Relaxed structures from a DFT study of CH2NH adsorbed on Si-terminated MnP-type RhSi(011) (axes b < a < c)

They can include metastable forms and reference structures, such as a clean host or a free molecule. Learned potentials proposed many of the starting structures, and made any amorphous part.

A slab (CH3NRh48Si48), relaxed in rev-vdW-DF2 with the first 48 atoms held:
101
Lattice="13.2151 0 0 -5.5688 11.9845 0 0 0 25" pbc="T T F"
Si 12.645 1.027 6
Si 5.431 1.414 6
Si 7.949 4.023 6
Si 0.735 4.41 6
Si 3.253 7.019 6
Si 9.255 7.406 6
Si -1.443 10.016 6
Si 4.559 10.403 6
Rh 10.353 0.718 6.726
Rh 1.421 2.201 6.726
Rh 5.657 3.714 6.726
Rh 9.94 5.197 6.726
Rh 0.961 6.71 6.726
Rh 5.244 8.194 6.726
Rh -3.735 9.707 6.726
Rh 0.548 11.19 6.726
Rh 3.475 0.243 6.992
Rh 7.711 1.756 6.992
Rh -1.221 3.239 6.992
Rh 3.015 4.752 6.992
Rh 7.298 6.235 6.992
Rh -1.681 7.748 6.992
Rh 2.602 9.231 6.992
Rh 6.838 10.744 6.992
Si 3.701 2.543 7.718
Si 9.702 2.93 7.718
Si -0.995 5.539 7.718
Si 5.006 5.926 7.718
Si 7.524 8.535 7.718
Si 0.31 8.922 7.718
Si 2.828 11.531 7.718
Si -4.386 11.918 7.718
Si 0.161 2.173 8.795
Si 6.162 2.559 8.795
Si 8.68 5.169 8.795
Si 1.466 5.556 8.795
Si 3.984 8.165 8.795
Si -3.23 8.552 8.795
Si -0.712 11.161 8.795
Si 5.289 11.548 8.795
Rh 6.848 0.35 9.521
Rh 11.084 1.863 9.521
Rh 2.152 3.346 9.521
Rh 6.388 4.859 9.521
Rh -2.544 6.343 9.521
Rh 1.692 7.856 9.521
Rh 5.975 9.339 9.521
Rh -3.004 10.852 9.521
Rh 4.226 1.394 9.738
Rh 8.45 2.926 9.743
Rh 3.744 5.915 9.725
Rh 8.05 7.385 9.736
Rh -0.952 8.939 9.679
Rh 7.567 11.911 9.73
Rh -0.447 4.41 9.779
Rh 3.342 10.377 9.757
Si -0.268 6.75 10.384
Si 9.122 0.709 10.488
Si 1.934 1.069 10.48
Si 4.437 3.702 10.475
Si 10.446 4.086 10.529
Si 5.751 7.074 10.481
Si 8.246 9.697 10.467
Si 1.056 10.051 10.524
Si -2.385 9.788 11.64
Si 5.621 0.438 11.676
Si 11.69 0.792 11.671
Si 0.906 3.373 11.654
Si 7.036 3.787 11.679
Si 9.467 6.41 11.725
Si 2.28 6.797 11.655
Si 4.694 9.434 11.684
Rh -1.701 7.569 12.063
Rh 3 4.553 12.228
Rh 6.821 10.554 12.242
Rh 3.316 0.156 12.269
Rh 7.714 1.572 12.271
Rh -1.41 3.145 12.274
Rh 0.293 5.534 12.308
Rh 7.137 6.154 12.263
Rh 2.391 9.096 12.349
Rh 0.711 1.135 12.504
Rh 5.018 2.628 12.492
Rh 4.524 7.14 12.503
Rh 8.831 8.615 12.473
Rh -0.176 10.129 12.532
Rh 4.128 11.613 12.5
Rh 9.257 4.183 12.566
Si 2.722 2.32 13.045
Si 5.234 4.934 13.018
Si 6.524 8.329 13.028
Si -4.159 10.908 13.034
Si 9.94 1.94 13.088
Si 1.827 11.304 13.072
Si 0.386 7.862 13.188
Si -1.921 5.404 13.28
N 0.297 6.453 14.352
C -0.996 5.935 14.925
H 1.12 6.198 14.907
H -1.508 6.697 15.535
H -0.766 5.059 15.55

A slab (CH3NRh48Si48), relaxed in rev-vdW-DF2 with the first 48 atoms held:
101
Lattice="13.2151 0 0 -5.5688 11.9845 0 0 0 25" pbc="T T F"
Si 12.645 1.027 6
Si 5.431 1.414 6
Si 7.949 4.023 6
Si 0.735 4.41 6
Si 3.253 7.019 6
Si 9.255 7.406 6
Si -1.443 10.016 6
Si 4.559 10.403 6
Rh 10.353 0.718 6.726
Rh 1.421 2.201 6.726
Rh 5.657 3.714 6.726
Rh 9.94 5.197 6.726
Rh 0.961 6.71 6.726
Rh 5.244 8.194 6.726
Rh -3.735 9.707 6.726
Rh 0.548 11.19 6.726
Rh 3.475 0.243 6.992
Rh 7.711 1.756 6.992
Rh -1.221 3.239 6.992
Rh 3.015 4.752 6.992
Rh 7.298 6.235 6.992
Rh -1.681 7.748 6.992
Rh 2.602 9.231 6.992
Rh 6.838 10.744 6.992
Si 3.701 2.543 7.718
Si 9.702 2.93 7.718
Si -0.995 5.539 7.718
Si 5.006 5.926 7.718
Si 7.524 8.535 7.718
Si 0.31 8.922 7.718
Si 2.828 11.531 7.718
Si -4.386 11.918 7.718
Si 0.161 2.173 8.795
Si 6.162 2.559 8.795
Si 8.68 5.169 8.795
Si 1.466 5.556 8.795
Si 3.984 8.165 8.795
Si -3.23 8.552 8.795
Si -0.712 11.161 8.795
Si 5.289 11.548 8.795
Rh 6.848 0.35 9.521
Rh 11.084 1.863 9.521
Rh 2.152 3.346 9.521
Rh 6.388 4.859 9.521
Rh -2.544 6.343 9.521
Rh 1.692 7.856 9.521
Rh 5.975 9.339 9.521
Rh -3.004 10.852 9.521
Rh 4.222 1.391 9.742
Rh 8.441 2.925 9.728
Rh -0.47 4.392 9.735
Rh 8.041 7.369 9.712
Rh -0.95 8.917 9.726
Rh 3.351 10.382 9.734
Rh 7.566 11.916 9.749
Rh 3.76 5.929 9.751
Si 8.259 9.713 10.406
Si 9.118 0.718 10.458
Si 1.956 1.064 10.497
Si 4.43 3.708 10.492
Si 10.456 4.068 10.487
Si -0.261 6.703 10.475
Si 5.769 7.062 10.522
Si 1.049 10.075 10.484
Si 11.709 0.819 11.639
Si 9.44 6.399 11.646
Si 4.751 9.415 11.638
Si 5.593 0.467 11.678
Si 0.94 3.466 11.675
Si 7.013 3.802 11.675
Si 2.352 6.798 11.685
Si -2.417 9.821 11.715
Rh -1.687 7.573 12.232
Rh 6.803 10.569 12.168
Rh 3.3 0.156 12.32
Rh 7.713 1.577 12.254
Rh -1.362 3.166 12.277
Rh 3.032 4.593 12.292
Rh 7.144 6.15 12.314
Rh 8.842 8.578 12.305
Rh 2.449 9.165 12.264
Rh 0.711 1.144 12.466
Rh 5.016 2.646 12.507
Rh 9.251 4.149 12.517
Rh 0.329 5.645 12.497
Rh -0.16 10.159 12.51
Rh 4.15 11.624 12.453
Rh 4.593 7.218 12.565
Si 9.944 1.939 13.035
Si -1.967 5.344 13.045
Si 0.545 7.947 13.022
Si 1.843 11.336 13.035
Si 2.705 2.331 13.067
Si 5.254 4.949 13.073
Si 6.652 8.353 13.215
Si -4.212 10.873 13.252
N 6.749 9.832 14.285
H 5.915 10.142 14.795
C 8.033 10.36 14.878
H 8.517 9.613 15.527
H 7.787 11.249 15.48

A slab (CH3NRh48Si48), relaxed in rev-vdW-DF2 with the first 48 atoms held:
101
Lattice="13.2151 0 0 -5.5688 11.9845 0 0 0 25" pbc="T T F"
Si 12.645 1.027 6
Si 5.431 1.414 6
Si 7.949 4.023 6
Si 0.735 4.41 6
Si 3.253 7.019 6
Si 9.255 7.406 6
Si -1.443 10.016 6
Si 4.559 10.403 6
Rh 10.353 0.718 6.726
Rh 1.421 2.201 6.726
Rh 5.657 3.714 6.726
Rh 9.94 5.197 6.726
Rh 0.961 6.71 6.726
Rh 5.244 8.194 6.726
Rh -3.735 9.707 6.726
Rh 0.548 11.19 6.726
Rh 3.475 0.243 6.992
Rh 7.711 1.756 6.992
Rh -1.221 3.239 6.992
Rh 3.015 4.752 6.992
Rh 7.298 6.235 6.992
Rh -1.681 7.748 6.992
Rh 2.602 9.231 6.992
Rh 6.838 10.744 6.992
Si 3.701 2.543 7.718
Si 9.702 2.93 7.718
Si -0.995 5.539 7.718
Si 5.006 5.926 7.718
Si 7.524 8.535 7.718
Si 0.31 8.922 7.718
Si 2.828 11.531 7.718
Si -4.386 11.918 7.718
Si 0.161 2.173 8.795
Si 6.162 2.559 8.795
Si 8.68 5.169 8.795
Si 1.466 5.556 8.795
Si 3.984 8.165 8.795
Si -3.23 8.552 8.795
Si -0.712 11.161 8.795
Si 5.289 11.548 8.795
Rh 6.848 0.35 9.521
Rh 11.084 1.863 9.521
Rh 2.152 3.346 9.521
Rh 6.388 4.859 9.521
Rh -2.544 6.343 9.521
Rh 1.692 7.856 9.521
Rh 5.975 9.339 9.521
Rh -3.004 10.852 9.521
Rh 4.23 1.395 9.721
Rh 8.441 2.92 9.73
Rh -0.472 4.386 9.73
Rh 3.746 5.917 9.725
Rh 8.044 7.387 9.733
Rh -0.952 8.912 9.729
Rh 3.35 10.382 9.732
Rh 7.588 11.937 9.78
Si 9.118 0.706 10.478
Si 1.957 1.099 10.482
Si 4.431 3.703 10.474
Si 10.448 4.078 10.482
Si -0.268 6.701 10.469
Si 5.752 7.072 10.487
Si 8.249 9.698 10.485
Si 1.056 10.07 10.48
Si 5.598 0.454 11.658
Si 11.668 0.773 11.661
Si 0.951 3.432 11.662
Si 7.004 3.795 11.67
Si 9.432 6.454 11.664
Si 2.319 6.784 11.659
Si 4.741 9.447 11.667
Si -2.387 9.782 11.659
Rh 3.284 0.18 12.24
Rh 7.697 1.576 12.25
Rh 3.014 4.571 12.22
Rh -1.681 7.568 12.249
Rh -1.387 3.154 12.259
Rh 7.134 6.155 12.268
Rh 2.438 9.155 12.264
Rh 6.83 10.552 12.276
Rh 0.631 1.164 12.52
Rh 5.007 2.626 12.479
Rh 9.234 4.161 12.503
Rh 0.322 5.624 12.479
Rh 4.538 7.152 12.505
Rh 8.84 8.627 12.498
Rh -0.167 10.149 12.495
Rh 4.125 11.622 12.503
Si 9.913 1.948 13.038
Si -1.978 5.337 13.024
Si 0.545 7.931 13.034
Si -4.14 10.936 13.041
Si 1.822 11.331 13.043
Si 5.221 4.926 13.057
Si 6.532 8.328 13.051
Si 2.755 2.327 13.231
C 0.675 1.961 14.567
N 1.977 2.483 14.793
H -0.138 2.658 14.813
H 0.486 0.958 14.983
H 2.043 3.346 15.334

A slab (CH3NRh48Si48), relaxed in rev-vdW-DF2 with the first 48 atoms held:
101
Lattice="13.2151 0 0 -5.5688 11.9845 0 0 0 25" pbc="T T F"
Si 12.645 1.027 6
Si 5.431 1.414 6
Si 7.949 4.023 6
Si 0.735 4.41 6
Si 3.253 7.019 6
Si 9.255 7.406 6
Si -1.443 10.016 6
Si 4.559 10.403 6
Rh 10.353 0.718 6.726
Rh 1.421 2.201 6.726
Rh 5.657 3.714 6.726
Rh 9.94 5.197 6.726
Rh 0.961 6.71 6.726
Rh 5.244 8.194 6.726
Rh -3.735 9.707 6.726
Rh 0.548 11.19 6.726
Rh 3.475 0.243 6.992
Rh 7.711 1.756 6.992
Rh -1.221 3.239 6.992
Rh 3.015 4.752 6.992
Rh 7.298 6.235 6.992
Rh -1.681 7.748 6.992
Rh 2.602 9.231 6.992
Rh 6.838 10.744 6.992
Si 3.701 2.543 7.718
Si 9.702 2.93 7.718
Si -0.995 5.539 7.718
Si 5.006 5.926 7.718
Si 7.524 8.535 7.718
Si 0.31 8.922 7.718
Si 2.828 11.531 7.718
Si -4.386 11.918 7.718
Si 0.161 2.173 8.795
Si 6.162 2.559 8.795
Si 8.68 5.169 8.795
Si 1.466 5.556 8.795
Si 3.984 8.165 8.795
Si -3.23 8.552 8.795
Si -0.712 11.161 8.795
Si 5.289 11.548 8.795
Rh 6.848 0.35 9.521
Rh 11.084 1.863 9.521
Rh 2.152 3.346 9.521
Rh 6.388 4.859 9.521
Rh -2.544 6.343 9.521
Rh 1.692 7.856 9.521
Rh 5.975 9.339 9.521
Rh -3.004 10.852 9.521
Rh 4.223 1.395 9.733
Rh 8.443 2.923 9.736
Rh -0.471 4.386 9.721
Rh 3.745 5.915 9.732
Rh 8.05 7.388 9.727
Rh 3.352 10.382 9.729
Rh 7.569 11.907 9.733
Rh -0.954 8.903 9.772
Si 9.127 0.708 10.489
Si 1.931 1.082 10.483
Si 4.426 3.703 10.483
Si 10.467 4.081 10.475
Si -0.28 6.691 10.48
Si 5.756 7.078 10.473
Si 8.256 9.691 10.485
Si 1.069 10.072 10.469
Si 9.474 6.412 11.65
Si 5.62 0.472 11.666
Si 11.708 0.796 11.669
Si 0.912 3.461 11.658
Si 6.999 3.78 11.66
Si 2.313 6.784 11.662
Si 4.748 9.457 11.664
Si -2.381 9.8 11.654
Rh 7.146 6.16 12.24
Rh 3.321 0.173 12.272
Rh 7.713 1.573 12.272
Rh -1.389 3.162 12.256
Rh 3.009 4.58 12.258
Rh 2.449 9.152 12.256
Rh 6.846 10.564 12.264
Rh 9.221 4.144 12.441
Rh -1.766 7.586 12.362
Rh 0.72 1.169 12.502
Rh 5.012 2.646 12.508
Rh 0.291 5.633 12.466
Rh 4.544 7.159 12.491
Rh 8.849 8.633 12.512
Rh -0.15 10.148 12.473
Rh 4.152 11.631 12.509
Si 2.709 2.352 13.042
Si 5.247 4.953 13.041
Si 0.549 7.924 13.017
Si 6.545 8.329 13.031
Si -4.15 10.947 13.044
Si 1.842 11.326 13.034
Si 9.945 1.96 13.063
Si -1.978 5.288 13.261
C -2.384 7.424 14.456
H -3.418 7.807 14.606
N -2.273 6.019 14.798
H -1.688 8.081 14.996
H 10.389 5.662 15.577

A slab (CH3NRh48Si48), relaxed in rev-vdW-DF2 with the first 48 atoms held:
101
Lattice="13.2151 0 0 -5.5688 11.9845 0 0 0 25" pbc="T T F"
Si 12.645 1.027 6
Si 5.431 1.414 6
Si 7.949 4.023 6
Si 0.735 4.41 6
Si 3.253 7.019 6
Si 9.255 7.406 6
Si -1.443 10.016 6
Si 4.559 10.403 6
Rh 10.353 0.718 6.726
Rh 1.421 2.201 6.726
Rh 5.657 3.714 6.726
Rh 9.94 5.197 6.726
Rh 0.961 6.71 6.726
Rh 5.244 8.194 6.726
Rh -3.735 9.707 6.726
Rh 0.548 11.19 6.726
Rh 3.475 0.243 6.992
Rh 7.711 1.756 6.992
Rh -1.221 3.239 6.992
Rh 3.015 4.752 6.992
Rh 7.298 6.235 6.992
Rh -1.681 7.748 6.992
Rh 2.602 9.231 6.992
Rh 6.838 10.744 6.992
Si 3.701 2.543 7.718
Si 9.702 2.93 7.718
Si -0.995 5.539 7.718
Si 5.006 5.926 7.718
Si 7.524 8.535 7.718
Si 0.31 8.922 7.718
Si 2.828 11.531 7.718
Si -4.386 11.918 7.718
Si 0.161 2.173 8.795
Si 6.162 2.559 8.795
Si 8.68 5.169 8.795
Si 1.466 5.556 8.795
Si 3.984 8.165 8.795
Si -3.23 8.552 8.795
Si -0.712 11.161 8.795
Si 5.289 11.548 8.795
Rh 6.848 0.35 9.521
Rh 11.084 1.863 9.521
Rh 2.152 3.346 9.521
Rh 6.388 4.859 9.521
Rh -2.544 6.343 9.521
Rh 1.692 7.856 9.521
Rh 5.975 9.339 9.521
Rh -3.004 10.852 9.521
Rh 4.223 1.395 9.732
Rh 8.439 2.923 9.725
Rh -0.472 4.392 9.721
Rh 3.745 5.915 9.732
Rh 8.048 7.388 9.733
Rh -0.951 8.911 9.733
Rh 3.352 10.386 9.732
Rh 7.568 11.911 9.732
Si 9.123 0.72 10.47
Si 1.927 1.084 10.482
Si 4.427 3.705 10.481
Si 10.451 4.078 10.474
Si -0.268 6.698 10.483
Si 5.754 7.072 10.481
Si 8.251 9.699 10.48
Si 1.056 10.074 10.486
Si 5.622 0.462 11.668
Si 11.682 0.813 11.688
Si 0.921 3.464 11.66
Si 7.012 3.782 11.666
Si 9.445 6.449 11.671
Si 2.315 6.788 11.666
Si 4.743 9.439 11.656
Si -2.377 9.782 11.666
Rh -1.373 3.173 12.235
Rh 3.315 0.171 12.261
Rh 7.719 1.569 12.255
Rh 3.017 4.577 12.267
Rh 7.142 6.158 12.261
Rh -1.683 7.567 12.267
Rh 2.439 9.156 12.264
Rh 6.834 10.572 12.261
Rh 0.712 1.169 12.507
Rh 5.017 2.638 12.5
Rh 9.231 4.148 12.481
Rh 0.322 5.639 12.503
Rh 4.543 7.158 12.503
Rh 8.84 8.633 12.497
Rh -0.155 10.162 12.505
Rh 4.136 11.606 12.451
Si 2.71 2.345 13.042
Si 5.246 4.945 13.041
Si 0.544 7.944 13.042
Si 6.54 8.337 13.038
Si -4.153 10.942 13.034
Si -1.985 5.319 13.052
Si 1.847 11.342 13.071
Si 9.941 1.949 13.156
N 10.223 1.615 14.973
H -1.102 2.386 15.17
H 9.463 1.111 15.446
C 11.29 1.859 15.664
H 11.377 1.527 16.7
